Relaxed structures: Pna21 CdP2(100) on P63/mmc MoS2(0001)

3 cells of CdP2(100) on 10 of MoS2(0001), with [010] along [1-100]; the film is strained by +2.3% and +1.8% in the plane and −1.9% along its normal. The learned potential PET-MAD placed the film on the substrate, for up to three pairs of terminations. DFT then relaxed up to 6 Å on each side of the interface, with the rest of the substrate held and the rest of the film rigid, and the same atoms of each slab alone.

The interface (24 Cd, 40 Mo, 48 P and 80 S atoms), relaxed in r2SCAN+rVV10:
192
Lattice="0 5.4989 0 -15.8738 0 0 0 0 56" pbc="T T F"
S -14.288 0.918 7.228
S -11.113 0.918 7.228
S -7.938 0.918 7.228
S -4.763 0.918 7.228
S -1.589 0.918 7.228
S -12.7 3.667 7.228
S -9.525 3.667 7.228
S -6.351 3.667 7.228
S -3.176 3.667 7.228
S -0.001 3.667 7.228
Mo -12.701 1.833 8.783
Mo -9.527 1.833 8.783
Mo -6.352 1.833 8.783
Mo -3.177 1.833 8.783
Mo -0.002 1.833 8.783
Mo -14.289 4.583 8.783
Mo -11.114 4.583 8.783
Mo -7.939 4.583 8.783
Mo -4.764 4.583 8.783
Mo -1.59 4.583 8.783
S -14.289 0.918 10.339
S -11.114 0.918 10.339
S -7.939 0.918 10.339
S -4.764 0.918 10.339
S -1.589 0.918 10.339
S -12.701 3.668 10.339
S -9.526 3.668 10.339
S -6.352 3.668 10.339
S -3.177 3.668 10.339
S -0.002 3.668 10.339
S -12.699 1.833 13.389
S -9.524 1.833 13.389
S -6.349 1.833 13.389
S -3.175 1.833 13.389
S 0 1.833 13.389
S -14.287 4.582 13.389
S -11.112 4.582 13.389
S -7.937 4.582 13.389
S -4.762 4.582 13.389
S -1.587 4.582 13.389
Mo -14.287 0.916 14.944
Mo -11.112 0.916 14.944
Mo -7.937 0.916 14.944
Mo -4.762 0.916 14.944
Mo -1.587 0.916 14.944
Mo -12.699 3.666 14.944
Mo -9.524 3.666 14.944
Mo -6.349 3.666 14.944
Mo -3.175 3.666 14.944
Mo 0 3.666 14.944
S -12.699 1.833 16.5
S -9.524 1.833 16.5
S -6.349 1.833 16.5
S -3.175 1.833 16.5
S 0 1.833 16.5
S -14.287 4.582 16.5
S -11.112 4.582 16.5
S -7.937 4.582 16.5
S -4.762 4.582 16.5
S -1.587 4.582 16.5
S -14.287 0.916 19.59
S -11.112 0.916 19.59
S -7.937 0.916 19.59
S -4.762 0.916 19.59
S -1.587 0.916 19.59
S -12.699 3.666 19.59
S -9.524 3.666 19.59
S -6.349 3.666 19.59
S -3.175 3.666 19.59
S 0 3.666 19.59
Mo -12.699 1.833 21.145
Mo -9.524 1.833 21.145
Mo -6.349 1.833 21.145
Mo -3.175 1.833 21.145
Mo 0 1.833 21.145
Mo -14.287 4.582 21.145
Mo -11.112 4.582 21.145
Mo -7.937 4.582 21.145
Mo -4.762 4.582 21.145
Mo -1.587 4.582 21.145
S -14.287 0.916 22.701
S -11.112 0.916 22.701
S -7.937 0.916 22.701
S -4.762 0.916 22.701
S -1.587 0.916 22.701
S -12.699 3.666 22.701
S -9.524 3.666 22.701
S -6.349 3.666 22.701
S -3.175 3.666 22.701
S 0 3.666 22.701
S -12.692 1.841 25.738
S -6.357 1.833 25.736
S -3.165 1.836 25.729
S -0.001 1.837 25.734
S -14.283 4.568 25.749
S -4.763 4.568 25.744
S -1.583 4.58 25.742
S -9.52 1.838 25.759
S -11.108 4.58 25.762
S -7.939 4.576 25.761
Mo -14.286 0.915 27.276
Mo -11.114 0.926 27.305
Mo -7.933 0.91 27.308
Mo -4.753 0.919 27.271
Mo -1.587 0.918 27.291
Mo -12.7 3.659 27.315
Mo -9.518 3.666 27.321
Mo -6.352 3.656 27.311
Mo -3.165 3.658 27.296
Mo -0.005 3.663 27.304
S -15.865 1.822 28.845
S -12.719 1.819 28.846
S -6.327 1.811 28.832
S -4.748 4.593 28.842
S -9.522 1.828 28.881
S -3.175 1.827 28.855
S -14.3 4.592 28.865
S -11.108 4.6 28.858
S -7.931 4.58 28.884
S -1.591 4.591 28.852
P -1.129 2.805 31.616
P -11.669 2.811 31.693
P -6.481 2.846 31.7
Cd -15.21 4.672 31.687
Cd -4.68 4.699 31.704
Cd -9.932 4.702 31.798
P -0.021 1.374 32.83
P -10.595 1.388 32.913
P -5.325 1.403 32.85
P -13.181 3.777 33.014
P -2.612 3.791 32.968
P -7.9 3.804 33.088
P -14.269 2.232 34.1
P -3.669 2.245 34.091
P -8.952 2.235 34.157
Cd -12.473 0.388 34.418
Cd -7.137 0.418 34.428
Cd -1.865 0.382 34.387
Cd -15.105 3.14 36.336
Cd -9.814 3.14 36.336
Cd -4.523 3.14 36.336
P -11.612 4.999 36.645
P -6.32 4.999 36.645
P -1.029 4.999 36.645
P -10.609 1.072 37.751
P -5.317 1.072 37.751
P -0.026 1.072 37.751
P -13.253 4.126 37.867
P -7.961 4.126 37.867
P -2.67 4.126 37.867
P -14.254 0.201 38.971
P -8.963 0.201 38.971
P -3.671 0.201 38.971
Cd -12.454 2.055 39.287
Cd -7.163 2.055 39.287
Cd -1.871 2.055 39.287
Cd -15.104 4.813 41.2
Cd -9.813 4.813 41.2
Cd -4.521 4.813 41.2
P -11.61 2.954 41.512
P -6.318 2.954 41.512
P -1.027 2.954 41.512
P -10.609 1.381 42.617
P -5.318 1.381 42.617
P -0.027 1.381 42.617
P -13.258 3.828 42.73
P -7.966 3.828 42.73
P -2.675 3.828 42.73
P -14.253 2.255 43.836
P -8.961 2.255 43.836
P -3.67 2.255 43.836
Cd -12.456 0.395 44.147
Cd -7.165 0.395 44.147
Cd -1.874 0.395 44.147
Cd -15.111 3.149 46.047
Cd -9.819 3.149 46.047
Cd -4.528 3.149 46.047
P -11.604 4.992 46.352
P -6.313 4.992 46.352
P -1.022 4.992 46.352
P -15.824 1.036 47.446
P -10.533 1.036 47.446
P -5.241 1.036 47.446
P -13.279 4.187 47.592
P -7.987 4.187 47.592
P -2.696 4.187 47.592
Cd -12.668 1.929 48.538
Cd -7.377 1.929 48.538
Cd -2.086 1.929 48.538
P -14.387 0.065 48.863
P -9.096 0.065 48.863
P -3.805 0.065 48.863

The strained slab of Pna21 CdP2(100) alone (24 Cd and 48 P atoms), relaxed in r2SCAN+rVV10:
72
Lattice="0 5.4989 0 -15.8738 0 0 0 0 30.24" pbc="T T F"
P -11.732 2.755 6.467
P -6.441 2.755 6.468
P -1.15 2.753 6.47
Cd -15.306 4.62 6.786
Cd -10.014 4.622 6.785
Cd -4.724 4.622 6.785
P -10.621 1.379 7.745
P -5.33 1.379 7.745
P -0.038 1.377 7.746
P -13.162 3.737 7.888
P -7.872 3.739 7.887
P -2.582 3.739 7.887
P -14.249 2.207 8.991
P -8.958 2.207 8.991
P -3.667 2.207 8.991
Cd -12.451 0.359 9.296
Cd -7.16 0.36 9.296
Cd -1.869 0.359 9.296
Cd -15.093 3.099 11.213
Cd -9.801 3.099 11.213
Cd -4.51 3.099 11.213
P -11.599 4.958 11.522
P -6.308 4.958 11.522
P -1.017 4.958 11.522
P -10.596 1.031 12.628
P -5.305 1.031 12.628
P -0.013 1.031 12.628
P -13.24 4.085 12.744
P -7.949 4.085 12.744
P -2.658 4.085 12.744
P -14.242 0.16 13.848
P -8.95 0.16 13.848
P -3.659 0.16 13.848
Cd -12.441 2.014 14.164
Cd -7.15 2.014 14.164
Cd -1.859 2.014 14.164
Cd -15.091 4.772 16.077
Cd -9.8 4.772 16.077
Cd -4.509 4.772 16.077
P -11.597 2.913 16.389
P -6.306 2.913 16.389
P -1.014 2.913 16.389
P -10.597 1.34 17.494
P -5.305 1.34 17.494
P -0.014 1.34 17.494
P -13.245 3.787 17.607
P -7.954 3.787 17.607
P -2.663 3.787 17.607
P -14.24 2.214 18.713
P -8.949 2.214 18.713
P -3.658 2.214 18.713
Cd -12.444 0.354 19.024
Cd -7.152 0.354 19.024
Cd -1.861 0.354 19.024
Cd -15.098 3.108 20.924
Cd -9.807 3.108 20.924
Cd -4.515 3.108 20.924
P -11.592 4.951 21.229
P -6.301 4.951 21.229
P -1.009 4.951 21.229
P -15.811 0.995 22.323
P -10.52 0.995 22.323
P -5.229 0.995 22.323
P -13.266 4.146 22.469
P -7.975 4.146 22.469
P -2.683 4.146 22.469
Cd -12.655 1.888 23.414
Cd -7.364 1.888 23.414
Cd -2.073 1.888 23.414
P -14.375 0.024 23.74
P -9.083 0.024 23.74
P -3.792 0.024 23.74
